Relaxed structures: P42/mnm SnO2(100) on Pnma Ca3SiO(100)

4 cells of SnO2(100) on 1 of Ca3SiO(100), with [001] along [001]; the film is strained by +3.8% and −1.4% in the plane and −1.3% along its normal. The learned potential PET-MAD placed the film on the substrate, for up to three pairs of terminations. DFT then relaxed up to 6 Å on each side of the interface, with the rest of the substrate held and the rest of the film rigid, and the same atoms of each slab alone.

The interface (42 Ca, 78 O, 14 Si and 32 Sn atoms), relaxed in r2SCAN+rVV10:
166
Lattice="6.652 0 0 0 9.3745 0 0 0 56" pbc="T T F"
Ca 5.477 0.033 7.153
Ca 5.481 4.658 7.154
Ca 3.089 2.345 8.281
O 3.501 0.025 8.36
O 3.502 4.664 8.359
Ca 3.345 7.03 8.395
Si 6.503 7.036 8.54
Si 6.562 2.344 8.595
Ca 1.514 4.781 9.809
Ca 1.516 9.281 9.808
Ca 4.82 0.141 10.238
Ca 4.82 4.543 10.238
O 6.646 0.004 11.714
Ca 0.231 2.344 11.716
O 6.646 4.683 11.714
Si 3.283 7.032 11.679
Ca 6.483 7.031 11.688
Si 3.294 2.345 11.753
Ca 1.707 4.842 13.294
Ca 1.707 9.219 13.294
Ca 5.033 0.155 13.383
Ca 5.033 4.532 13.383
O 3.326 0 14.997
Ca 3.108 2.344 14.994
Si 6.649 2.344 15.013
O 3.326 4.687 14.997
Si 0.003 7.031 14.98
Ca 3.544 7.031 15
Ca 1.619 4.842 16.61
Ca 1.619 9.219 16.61
Ca 4.945 0.155 16.699
Ca 4.945 4.532 16.699
O 0 0 18.313
Ca 0.218 2.344 18.31
Si 3.329 2.344 18.329
O 0 4.687 18.313
Si 3.323 7.031 18.296
Ca 6.434 7.031 18.316
Ca 1.707 4.842 19.927
Ca 1.707 9.219 19.927
Ca 5.033 0.155 20.015
Ca 5.033 4.532 20.015
O 3.326 0 21.629
Ca 3.108 2.344 21.626
Si 6.649 2.344 21.645
O 3.326 4.687 21.629
Si 0.003 7.031 21.613
Ca 3.544 7.031 21.632
Ca 1.619 4.842 23.242
Ca 1.619 9.219 23.242
Ca 4.945 0.155 23.331
Ca 4.945 4.532 23.331
Si 3.326 2.356 24.846
Si 3.343 7.051 24.805
Ca 0.123 2.345 24.928
O 0.016 4.684 24.928
Ca 6.473 7.03 24.919
O 0.011 9.368 24.926
Ca 1.908 4.786 26.447
Ca 1.884 9.353 26.461
Ca 5.157 0.062 26.829
Ca 5.185 4.662 26.855
Si 0.18 6.986 27.943
Si 0.188 2.283 27.977
O 3.328 4.766 28.148
O 3.316 0.069 28.156
Ca 3.555 2.423 28.44
Ca 3.647 7.113 28.454
Ca 1.649 4.671 29.704
Ca 1.643 9.302 29.711
O 2.056 2.453 30.209
O 2.101 7.093 30.168
O 4.633 2.873 30.461
O 4.652 7.585 30.497
Sn 6.402 2.055 30.998
Sn 6.397 6.726 31.032
Sn 3.325 1.912 31.655
Sn 3.327 6.603 31.662
O 1.782 0.637 32.019
O 1.774 5.348 32.038
O 4.989 0.871 32.17
O 4.979 5.546 32.172
O 0.004 3.281 32.692
O 0.008 7.965 32.709
O 3.322 3.254 33.057
O 3.324 7.941 33.066
Sn 1.639 4.241 33.736
Sn 5.029 4.235 33.728
Sn 1.641 8.93 33.739
Sn 5.031 8.93 33.726
O 0.016 0.49 34.587
O 3.332 0.543 34.57
O 0.013 5.173 34.588
O 3.333 5.224 34.574
O 1.642 2.813 35.167
O 5.023 2.817 35.169
O 1.643 7.501 35.169
O 5.024 7.509 35.169
Sn 0.008 1.912 36.079
Sn 3.334 1.912 36.079
Sn 0.008 6.599 36.079
Sn 3.334 6.599 36.079
O 1.67 1.044 37.018
O 4.997 1.044 37.018
O 1.67 5.731 37.018
O 4.997 5.731 37.018
O 0.008 3.389 37.483
O 3.334 3.389 37.483
O 0.008 8.076 37.483
O 3.334 8.076 37.483
Sn 1.672 4.255 38.423
Sn 4.998 4.255 38.423
Sn 1.672 8.942 38.423
Sn 4.998 8.942 38.423
O 0.009 0.437 39.362
O 3.336 0.437 39.362
O 0.009 5.125 39.362
O 3.336 5.125 39.362
O 1.671 2.779 39.83
O 4.997 2.779 39.83
O 1.671 7.466 39.83
O 4.997 7.466 39.83
Sn 0.008 1.912 40.77
Sn 3.334 1.912 40.77
Sn 0.008 6.599 40.77
Sn 3.334 6.599 40.77
O 1.67 1.044 41.71
O 4.997 1.044 41.71
O 1.67 5.731 41.71
O 4.997 5.731 41.71
O 0.008 3.389 42.175
O 3.334 3.389 42.175
O 0.008 8.076 42.175
O 3.334 8.076 42.175
Sn 1.672 4.255 43.115
Sn 4.998 4.255 43.115
Sn 1.672 8.942 43.115
Sn 4.998 8.942 43.115
O 0.009 0.46 44.026
O 3.335 0.46 44.026
O 0.009 5.147 44.026
O 3.335 5.147 44.026
O 1.67 2.808 44.547
O 4.996 2.808 44.547
O 1.67 7.496 44.547
O 4.996 7.496 44.547
Sn 0.007 1.905 45.457
Sn 3.333 1.905 45.457
Sn 0.007 6.592 45.457
Sn 3.333 6.592 45.457
O 1.67 0.979 46.346
O 4.996 0.979 46.346
O 1.67 5.667 46.346
O 4.996 5.667 46.346
O 0.007 3.246 46.968
O 3.333 3.246 46.968
O 0.007 7.933 46.968
O 3.333 7.933 46.968
Sn 1.668 4.322 47.846
Sn 4.994 4.322 47.846
Sn 1.668 9.009 47.846
Sn 4.994 9.009 47.846
O 0.006 0.216 48.854
O 3.332 0.216 48.854
O 0.006 4.903 48.854
O 3.332 4.903 48.854

The strained slab of P42/mnm SnO2(100) alone (64 O and 32 Sn atoms), relaxed in r2SCAN+rVV10:
96
Lattice="6.652 0 0 0 9.3745 0 0 0 32" pbc="T T F"
O 1.65 2.585 6.755
O 4.976 2.584 6.755
O 1.65 7.272 6.755
O 4.975 7.272 6.755
Sn 3.313 1.992 7.759
Sn 6.639 1.992 7.758
Sn 3.312 6.68 7.759
Sn 6.638 6.68 7.758
O 1.65 0.909 8.631
O 4.977 0.909 8.63
O 1.65 5.597 8.631
O 4.976 5.597 8.63
O 3.314 3.33 9.256
O 6.64 3.33 9.256
O 3.313 8.018 9.256
O 6.639 8.018 9.256
Sn 1.651 4.262 10.145
Sn 4.977 4.261 10.145
Sn 1.65 8.949 10.146
Sn 4.976 8.949 10.145
O 3.313 0.477 11.052
O 6.639 0.477 11.052
O 3.314 5.164 11.053
O 6.64 5.164 11.052
O 1.652 2.813 11.569
O 4.978 2.813 11.569
O 1.651 7.501 11.569
O 4.978 7.5 11.569
Sn 3.314 1.922 12.483
Sn 6.641 1.922 12.483
Sn 3.314 6.609 12.483
Sn 6.641 6.609 12.483
O 1.651 1.054 13.422
O 4.977 1.054 13.422
O 1.651 5.741 13.422
O 4.977 5.741 13.422
O 3.314 3.399 13.887
O 6.641 3.399 13.887
O 3.314 8.086 13.887
O 6.641 8.086 13.887
Sn 1.652 4.265 14.827
Sn 4.978 4.265 14.827
Sn 1.652 8.952 14.827
Sn 4.978 8.952 14.827
O 3.316 0.447 15.765
O 6.642 0.447 15.765
O 3.316 5.135 15.765
O 6.642 5.135 15.765
O 1.652 2.789 16.234
O 4.978 2.789 16.234
O 1.652 7.476 16.234
O 4.978 7.476 16.234
Sn 3.314 1.922 17.174
Sn 6.641 1.922 17.174
Sn 3.314 6.609 17.174
Sn 6.641 6.609 17.174
O 1.651 1.054 18.113
O 4.977 1.054 18.113
O 1.651 5.741 18.113
O 4.977 5.741 18.113
O 3.314 3.399 18.579
O 6.641 3.399 18.579
O 3.314 8.086 18.579
O 6.641 8.086 18.579
Sn 1.652 4.265 19.519
Sn 4.978 4.265 19.519
Sn 1.652 8.952 19.519
Sn 4.978 8.952 19.519
O 3.315 0.47 20.429
O 6.641 0.47 20.429
O 3.315 5.158 20.429
O 6.641 5.158 20.429
O 1.65 2.818 20.951
O 4.976 2.818 20.951
O 1.65 7.506 20.951
O 4.976 7.506 20.951
Sn 3.313 1.915 21.861
Sn 6.639 1.915 21.861
Sn 3.313 6.603 21.861
Sn 6.639 6.603 21.861
O 1.65 0.989 22.75
O 4.976 0.989 22.75
O 1.65 5.677 22.75
O 4.976 5.677 22.75
O 3.313 3.256 23.372
O 6.639 3.256 23.372
O 3.313 7.943 23.372
O 6.639 7.943 23.372
Sn 1.648 4.332 24.25
Sn 4.974 4.332 24.25
Sn 1.648 9.019 24.25
Sn 4.974 9.019 24.25
O 3.312 0.226 25.258
O 6.638 0.226 25.258
O 3.312 4.913 25.258
O 6.638 4.913 25.258

The interface (42 Ca, 78 O, 14 Si and 32 Sn atoms), relaxed in r2SCAN+rVV10:
166
Lattice="6.652 0 0 0 9.3745 0 0 0 56" pbc="T T F"
Ca 5.628 0.009 6.817
Ca 0.983 4.698 6.802
Ca 3.203 2.325 7.971
O 2.995 4.676 7.966
Ca 3.449 6.996 7.974
O 3.622 9.363 7.984
Si 0.02 2.321 8.229
Si 6.605 7.003 8.227
Ca 5.02 4.564 9.546
Ca 1.603 9.251 9.488
Ca 1.727 4.808 9.839
Ca 4.888 0.121 9.877
Si 3.318 7.051 11.344
Ca 0.203 2.337 11.363
Si 3.336 2.372 11.37
O 6.641 4.684 11.38
Ca 6.446 7.028 11.364
O 0.016 9.372 11.377
Ca 5.033 0.155 13.042
Ca 5.033 4.532 13.042
Ca 1.707 4.842 12.953
Ca 1.707 9.219 12.953
Si 0.003 7.031 14.639
O 3.326 0 14.655
Ca 3.108 2.344 14.652
Si 6.649 2.344 14.672
O 3.326 4.687 14.655
Ca 3.544 7.031 14.658
Ca 1.619 4.842 16.269
Ca 1.619 9.219 16.269
Ca 4.945 0.155 16.358
Ca 4.945 4.532 16.358
O 0 0 17.971
Ca 0.218 2.344 17.968
Si 3.329 2.344 17.988
O 0 4.687 17.971
Si 3.323 7.031 17.955
Ca 6.434 7.031 17.974
Ca 1.707 4.842 19.585
Ca 1.707 9.219 19.585
Ca 5.033 0.155 19.674
Ca 5.033 4.532 19.674
O 3.326 0 21.287
Ca 3.108 2.344 21.285
Si 6.649 2.344 21.304
O 3.326 4.687 21.287
Si 0.003 7.031 21.271
Ca 3.544 7.031 21.29
Ca 1.619 4.842 22.901
Ca 1.619 9.219 22.901
Ca 4.945 0.155 22.99
Ca 4.945 4.532 22.99
Si 3.348 7.022 24.449
O 6.642 0 24.526
Ca 0.158 2.346 24.54
Si 3.277 2.34 24.478
O 6.648 4.69 24.52
Ca 6.5 7.034 24.549
Ca 4.983 4.565 26.246
Ca 1.728 9.253 26.212
Ca 4.963 0.139 26.51
Ca 1.75 4.826 26.473
Si 0.189 2.351 27.498
Si 6.537 7.034 27.511
O 3.162 0.01 27.867
O 3.533 4.696 27.874
Ca 3.053 2.345 28.488
Ca 3.635 7.02 28.48
Ca 5.386 4.536 29.524
Ca 1.331 9.224 29.507
O 4.313 2.794 30.175
O 2.405 7.491 30.181
O 1.97 1.58 30.72
O 4.744 6.266 30.724
Sn 0.183 2.49 31.599
Sn 6.534 7.177 31.598
Sn 3.373 2.534 31.866
Sn 3.343 7.225 31.869
O 1.744 3.51 32.592
O 4.974 8.199 32.591
O 4.997 3.378 32.736
O 1.715 8.062 32.739
O 0.073 1.045 33.104
O 6.642 5.73 33.102
O 3.394 1.038 33.189
O 3.32 5.728 33.191
Sn 1.707 0.146 34.112
Sn 5.057 0.197 34.109
Sn 5.007 4.834 34.111
Sn 1.657 4.884 34.108
O 0.038 3.979 35.027
O 3.32 3.979 35.037
O 0.023 8.668 35.029
O 3.394 8.666 35.036
O 1.694 1.628 35.507
O 5.031 1.655 35.514
O 1.683 6.341 35.514
O 5.021 6.316 35.508
Sn 0.031 2.519 36.445
Sn 3.357 2.519 36.445
Sn 0.031 7.207 36.445
Sn 3.357 7.207 36.445
O 1.693 3.388 37.385
O 5.019 3.388 37.385
O 1.693 8.075 37.385
O 5.019 8.075 37.385
O 0.031 1.042 37.85
O 3.357 1.042 37.85
O 0.031 5.73 37.85
O 3.357 5.73 37.85
Sn 1.694 0.177 38.79
Sn 5.02 0.177 38.79
Sn 1.694 4.864 38.79
Sn 5.02 4.864 38.79
O 0.032 3.994 39.728
O 3.358 3.994 39.728
O 0.032 8.681 39.728
O 3.358 8.681 39.728
O 1.694 1.652 40.197
O 5.02 1.652 40.197
O 1.694 6.339 40.197
O 5.02 6.339 40.197
Sn 0.031 2.519 41.137
Sn 3.357 2.519 41.137
Sn 0.031 7.207 41.137
Sn 3.357 7.207 41.137
O 1.693 3.388 42.076
O 5.019 3.388 42.076
O 1.693 8.075 42.076
O 5.019 8.075 42.076
O 0.031 1.042 42.541
O 3.357 1.042 42.541
O 0.031 5.73 42.541
O 3.357 5.73 42.541
Sn 1.694 0.177 43.481
Sn 5.02 0.177 43.481
Sn 1.694 4.864 43.481
Sn 5.02 4.864 43.481
O 0.032 3.971 44.392
O 3.358 3.971 44.392
O 0.032 8.658 44.392
O 3.358 8.658 44.392
O 1.692 1.623 44.914
O 5.019 1.623 44.914
O 1.692 6.31 44.914
O 5.019 6.31 44.914
Sn 0.03 2.526 45.824
Sn 3.356 2.526 45.824
Sn 0.03 7.213 45.824
Sn 3.356 7.213 45.824
O 1.692 3.452 46.712
O 5.018 3.452 46.712
O 1.692 8.139 46.712
O 5.018 8.139 46.712
O 0.03 1.185 47.334
O 3.356 1.185 47.334
O 0.03 5.873 47.334
O 3.356 5.873 47.334
Sn 1.691 0.109 48.213
Sn 5.017 0.109 48.213
Sn 1.691 4.797 48.213
Sn 5.017 4.797 48.213
O 0.029 4.216 49.221
O 3.355 4.216 49.221
O 0.029 8.903 49.221
O 3.355 8.903 49.221

The interface (42 Ca, 78 O, 14 Si and 32 Sn atoms), relaxed in r2SCAN+rVV10:
166
Lattice="6.652 0 0 0 9.3745 0 0 0 56" pbc="T T F"
Ca 1.133 4.714 7.134
Ca 1.132 9.354 7.134
Ca 3.561 7.03 8.237
Ca 3.322 2.344 8.347
O 3.124 4.708 8.324
O 3.124 9.35 8.324
Si 0.129 2.345 8.54
Si 0.075 7.033 8.577
Ca 5.101 0.086 9.844
Ca 5.102 4.599 9.844
Ca 1.805 4.823 10.185
Ca 1.804 9.234 10.184
Ca 0.161 2.344 11.675
Si 3.381 2.345 11.681
O 0.014 4.689 11.704
Si 3.365 7.034 11.712
Ca 6.421 7.03 11.709
O 0.014 9.372 11.704
Ca 1.707 4.842 13.285
Ca 1.707 9.219 13.285
Ca 5.033 0.155 13.373
Ca 5.033 4.532 13.373
O 3.326 0 14.987
Ca 3.108 2.344 14.984
Si 6.649 2.344 15.004
O 3.326 4.687 14.987
Si 0.003 7.031 14.971
Ca 3.544 7.031 14.99
Ca 1.619 4.842 16.601
Ca 1.619 9.219 16.601
Ca 4.945 0.155 16.689
Ca 4.945 4.532 16.689
O 0 0 18.303
Ca 0.218 2.344 18.3
Si 3.329 2.344 18.32
O 0 4.687 18.303
Si 3.323 7.031 18.287
Ca 6.434 7.031 18.306
Ca 1.707 4.842 19.917
Ca 1.707 9.219 19.917
Ca 5.033 0.155 20.005
Ca 5.033 4.532 20.005
O 3.326 0 21.619
Ca 3.108 2.344 21.616
Si 6.649 2.344 21.636
O 3.326 4.687 21.619
Si 0.003 7.031 21.603
Ca 3.544 7.031 21.622
Ca 1.619 4.842 23.233
Ca 1.619 9.219 23.233
Ca 4.945 0.155 23.322
Ca 4.945 4.532 23.322
Si 3.281 2.362 24.825
Si 3.298 7.044 24.827
Ca 0.172 2.345 24.905
O 6.621 4.685 24.915
Ca 6.53 7.034 24.92
O 6.616 9.37 24.917
Ca 4.761 0.091 26.484
Ca 4.782 4.674 26.497
Ca 1.516 4.756 26.782
Ca 1.491 9.359 26.806
Si 6.465 2.305 27.933
Si 6.46 6.978 27.965
O 3.315 0.08 28.156
O 3.326 4.762 28.164
Ca 2.983 2.432 28.469
Ca 3.065 7.116 28.462
Ca 4.997 4.62 29.729
Ca 4.992 9.36 29.723
O 4.534 2.411 30.181
O 4.576 7.141 30.221
O 1.98 2.899 30.513
O 1.998 7.565 30.484
Sn 0.234 6.74 31.025
Sn 0.239 2.035 31.058
Sn 3.31 1.922 31.677
Sn 3.312 6.604 31.673
O 4.852 5.328 32.039
O 4.857 0.662 32.056
O 1.661 0.863 32.196
O 1.65 5.561 32.193
O 6.628 3.282 32.731
O 6.631 7.972 32.714
O 3.312 3.256 33.085
O 3.314 7.942 33.079
Sn 1.605 4.246 33.748
Sn 1.607 8.925 33.75
Sn 4.994 4.245 33.759
Sn 4.995 8.932 33.758
O 3.303 0.538 34.598
O 6.622 0.49 34.608
O 3.304 5.231 34.593
O 6.619 5.181 34.608
O 1.612 2.825 35.191
O 4.992 2.817 35.19
O 1.612 7.507 35.19
O 4.993 7.504 35.189
Sn 3.301 1.915 36.1
Sn 6.627 1.915 36.1
Sn 3.301 6.602 36.1
Sn 6.627 6.602 36.1
O 1.637 1.047 37.039
O 4.963 1.047 37.039
O 1.637 5.734 37.039
O 4.963 5.734 37.039
O 3.301 3.392 37.504
O 6.627 3.392 37.504
O 3.301 8.079 37.504
O 6.627 8.079 37.504
Sn 1.639 4.258 38.444
Sn 4.965 4.258 38.444
Sn 1.639 8.945 38.444
Sn 4.965 8.945 38.444
O 3.303 0.441 39.383
O 6.628 0.441 39.383
O 3.303 5.128 39.383
O 6.628 5.128 39.383
O 1.638 2.782 39.851
O 4.964 2.782 39.851
O 1.638 7.47 39.851
O 4.964 7.47 39.851
Sn 3.301 1.915 40.792
Sn 6.627 1.915 40.792
Sn 3.301 6.602 40.792
Sn 6.627 6.602 40.792
O 1.637 1.047 41.731
O 4.963 1.047 41.731
O 1.637 5.734 41.731
O 4.963 5.734 41.731
O 3.301 3.392 42.196
O 6.627 3.392 42.196
O 3.301 8.079 42.196
O 6.627 8.079 42.196
Sn 1.639 4.258 43.136
Sn 4.965 4.258 43.136
Sn 1.639 8.945 43.136
Sn 4.965 8.945 43.136
O 3.302 0.464 44.047
O 6.628 0.464 44.047
O 3.302 5.151 44.047
O 6.628 5.151 44.047
O 1.637 2.812 44.568
O 4.963 2.812 44.568
O 1.637 7.499 44.568
O 4.963 7.499 44.568
Sn 3.3 1.908 45.478
Sn 6.626 1.908 45.478
Sn 3.3 6.596 45.478
Sn 6.626 6.596 45.478
O 1.637 0.983 46.367
O 4.963 0.983 46.367
O 1.637 5.67 46.367
O 4.963 5.67 46.367
O 3.3 3.249 46.989
O 6.626 3.249 46.989
O 3.3 7.936 46.989
O 6.626 7.936 46.989
Sn 1.635 4.325 47.867
Sn 4.961 4.325 47.867
Sn 1.635 9.012 47.867
Sn 4.961 9.012 47.867
O 3.299 0.219 48.875
O 6.625 0.219 48.875
O 3.299 4.906 48.875
O 6.625 4.906 48.875
